Relaxed structures from a DFT study of the reaction CH3* → CH3(g) (desorption of a radical) at a surface Ga atom on otherwise H-covered GaN(0001)

They can include metastable forms and reference structures, such as a clean host or a free molecule. Learned potentials proposed many of the starting structures, and made any amorphous part.

A slab (B3CF9Ga48H20N48), relaxed in r2SCAN+rVV10 with the first 45 atoms held:
129
Lattice="11.0051 0 0 -5.5026 9.5307 0 0 0 25" pbc="T T F"
F 3.091 1.156 6
F 8.459 2.099 6
F -0.544 3.099 6
F -2.412 4.332 6
F 2.956 5.276 6
F 4.958 6.276 6
F 3.091 7.509 6
F -2.546 8.453 6
F -0.544 9.453 6
B 3.668 0 6.457
B -1.834 3.177 6.457
B 3.668 6.354 6.457
H 9.171 0 6.987
H 0.917 1.588 6.987
H 6.42 1.588 6.987
H 3.668 3.177 6.987
H 0.917 4.765 6.987
H 6.42 4.765 6.987
H -1.834 6.354 6.987
H -4.585 7.942 6.987
H 0.917 7.942 6.987
N 3.668 0 7.997
N 9.171 0 7.997
N 0.917 1.588 7.997
N 6.42 1.588 7.997
N -1.834 3.177 7.997
N 3.668 3.177 7.997
N 0.917 4.765 7.997
N 6.42 4.765 7.997
N -1.834 6.354 7.997
N 3.668 6.354 7.997
N -4.585 7.942 7.997
N 0.917 7.942 7.997
Ga 1.834 0 8.635
Ga 7.337 0 8.635
Ga -0.917 1.588 8.635
Ga 4.586 1.588 8.635
Ga 1.834 3.177 8.635
Ga 7.337 3.177 8.635
Ga -0.917 4.765 8.635
Ga 4.585 4.765 8.635
Ga -3.668 6.354 8.635
Ga 1.834 6.354 8.635
Ga -0.917 7.942 8.635
Ga 4.585 7.942 8.635
N 1.83 0 10.58
N 7.336 0 10.565
N -0.914 1.585 10.579
N 4.587 1.593 10.58
N 1.835 3.177 10.566
N 7.332 3.177 10.579
N -0.915 4.769 10.579
N 4.587 4.761 10.58
N -3.669 6.354 10.565
N 1.83 6.353 10.579
N -0.915 7.939 10.579
N 4.587 7.945 10.579
Ga 3.669 0.001 11.225
Ga 9.17 0 11.225
Ga 0.919 1.59 11.227
Ga 6.419 1.587 11.226
Ga -1.834 3.177 11.222
Ga 3.667 3.177 11.229
Ga 0.918 4.763 11.227
Ga 6.42 4.766 11.226
Ga -1.835 6.354 11.225
Ga 3.668 6.353 11.225
Ga -4.585 7.942 11.226
Ga 0.918 7.942 11.226
N 3.669 0.001 13.19
N 9.164 -0.001 13.159
N 0.921 1.595 13.163
N 6.422 1.582 13.162
N -1.835 3.177 13.185
N 3.662 3.177 13.166
N 0.921 4.758 13.163
N 6.422 4.772 13.161
N -1.841 6.355 13.159
N 3.669 6.353 13.189
N -4.582 7.938 13.161
N 0.92 7.946 13.161
Ga 1.807 0.001 13.806
Ga 4.599 1.613 13.813
Ga 10.101 1.565 13.802
Ga 7.309 3.177 13.802
Ga 4.599 4.741 13.811
Ga -0.904 4.789 13.802
Ga 1.807 6.353 13.806
Ga -0.903 7.919 13.805
Ga 4.599 7.966 13.805
Ga 1.835 3.177 13.863
Ga -3.668 6.355 13.852
Ga 1.834 9.529 13.852
N 1.811 0.001 15.766
N 4.599 1.609 15.773
N 10.095 1.567 15.758
N 1.833 3.176 15.774
N 7.311 3.177 15.76
N 4.6 4.745 15.77
N -0.909 4.787 15.759
N -3.667 6.357 15.76
N 1.811 6.352 15.766
N -0.904 7.921 15.763
N 4.598 7.963 15.763
N 1.836 9.527 15.759
Ga 3.67 0 16.043
Ga 9.169 3.177 16.036
Ga 3.67 6.353 16.043
Ga 9.146 -0.001 16.518
Ga 0.922 1.609 16.517
Ga 6.438 1.564 16.515
Ga 0.923 4.744 16.518
Ga 6.437 4.79 16.515
Ga -1.859 6.355 16.518
Ga -4.573 7.921 16.519
Ga 0.93 7.963 16.519
Ga 3.646 3.179 16.553
H 0.871 1.566 18.063
H 6.458 1.577 18.063
H 0.874 4.783 18.064
H 6.452 4.774 18.063
H -1.828 6.355 18.065
H -4.588 7.945 18.066
H 0.915 7.939 18.067
H 3.674 9.529 18.065
C 3.682 3.195 18.512
H 3.109 2.359 18.917
H 4.703 3.131 18.885
H 3.231 4.112 18.897

A slab (B3F9Ga48H17N48, net moment 1 μB), relaxed in r2SCAN+rVV10 with the first 45 atoms held:
125
Lattice="11.0051 0 0 -5.5026 9.5307 0 0 0 25" pbc="T T F"
F 3.091 1.156 6
F 8.459 2.099 6
F -0.544 3.099 6
F -2.412 4.332 6
F 2.956 5.276 6
F 4.958 6.276 6
F 3.091 7.509 6
F -2.546 8.453 6
F -0.544 9.453 6
B 3.668 0 6.457
B -1.834 3.177 6.457
B 3.668 6.354 6.457
H 9.171 0 6.987
H 0.917 1.588 6.987
H 6.42 1.588 6.987
H 3.668 3.177 6.987
H 0.917 4.765 6.987
H 6.42 4.765 6.987
H -1.834 6.354 6.987
H -4.585 7.942 6.987
H 0.917 7.942 6.987
N 3.668 0 7.997
N 9.171 0 7.997
N 0.917 1.588 7.997
N 6.42 1.588 7.997
N -1.834 3.177 7.997
N 3.668 3.177 7.997
N 0.917 4.765 7.997
N 6.42 4.765 7.997
N -1.834 6.354 7.997
N 3.668 6.354 7.997
N -4.585 7.942 7.997
N 0.917 7.942 7.997
Ga 1.834 0 8.635
Ga 7.337 0 8.635
Ga -0.917 1.588 8.635
Ga 4.586 1.588 8.635
Ga 1.834 3.177 8.635
Ga 7.337 3.177 8.635
Ga -0.917 4.765 8.635
Ga 4.585 4.765 8.635
Ga -3.668 6.354 8.635
Ga 1.834 6.354 8.635
Ga -0.917 7.942 8.635
Ga 4.585 7.942 8.635
N 1.83 -0.001 10.579
N 7.337 0 10.565
N -0.915 1.585 10.579
N 4.587 1.592 10.58
N 1.834 3.177 10.566
N 7.333 3.177 10.579
N -0.915 4.769 10.579
N 4.588 4.762 10.58
N -3.668 6.354 10.565
N 1.83 6.354 10.579
N -0.915 7.939 10.579
N 4.587 7.946 10.579
Ga 3.668 -0.001 11.224
Ga 9.17 0 11.227
Ga 0.918 1.589 11.226
Ga 6.421 1.587 11.225
Ga -1.834 3.177 11.225
Ga 3.667 3.177 11.227
Ga 0.917 4.765 11.226
Ga 6.421 4.766 11.225
Ga -1.835 6.354 11.227
Ga 3.668 6.354 11.224
Ga -4.585 7.941 11.227
Ga 0.918 7.943 11.227
N 3.667 -0.001 13.188
N 9.164 0 13.163
N 0.92 1.593 13.161
N 6.425 1.583 13.161
N -1.833 3.177 13.189
N 3.662 3.177 13.164
N 0.92 4.761 13.161
N 6.425 4.771 13.16
N -1.841 6.354 13.162
N 3.667 6.354 13.188
N -4.583 7.936 13.163
N 0.92 7.949 13.163
Ga 1.806 -0.001 13.807
Ga -0.903 1.564 13.807
Ga 4.601 1.61 13.803
Ga 7.31 3.177 13.806
Ga 4.601 4.744 13.803
Ga -0.903 4.789 13.807
Ga 1.806 6.354 13.807
Ga -0.904 7.919 13.807
Ga 4.599 7.965 13.808
Ga 7.337 0 13.856
Ga 1.832 3.177 13.852
Ga -3.668 6.353 13.856
N 7.338 0 15.765
N 4.605 1.601 15.764
N 10.099 1.566 15.765
N 1.819 3.177 15.764
N 7.315 3.177 15.764
N -0.906 4.788 15.765
N 4.606 4.753 15.764
N -3.667 6.354 15.765
N 1.808 6.354 15.765
N -0.906 7.92 15.766
N 4.596 7.964 15.766
N -3.694 9.53 15.765
Ga -1.832 3.177 16.042
Ga 3.666 6.355 16.045
Ga -1.837 9.529 16.046
Ga 9.146 0 16.523
Ga 0.927 1.606 16.526
Ga 6.436 1.568 16.524
Ga 3.64 3.178 16.525
Ga 0.927 4.748 16.526
Ga 6.437 4.786 16.524
Ga -1.859 6.354 16.523
Ga 6.43 7.919 16.521
Ga 0.928 7.965 16.522
H 9.177 0 18.07
H 0.902 1.577 18.073
H 6.429 1.594 18.071
H 0.901 4.776 18.073
H 6.429 4.76 18.071
H -1.829 6.354 18.07
H 0.913 7.938 18.068
H 6.415 7.946 18.068
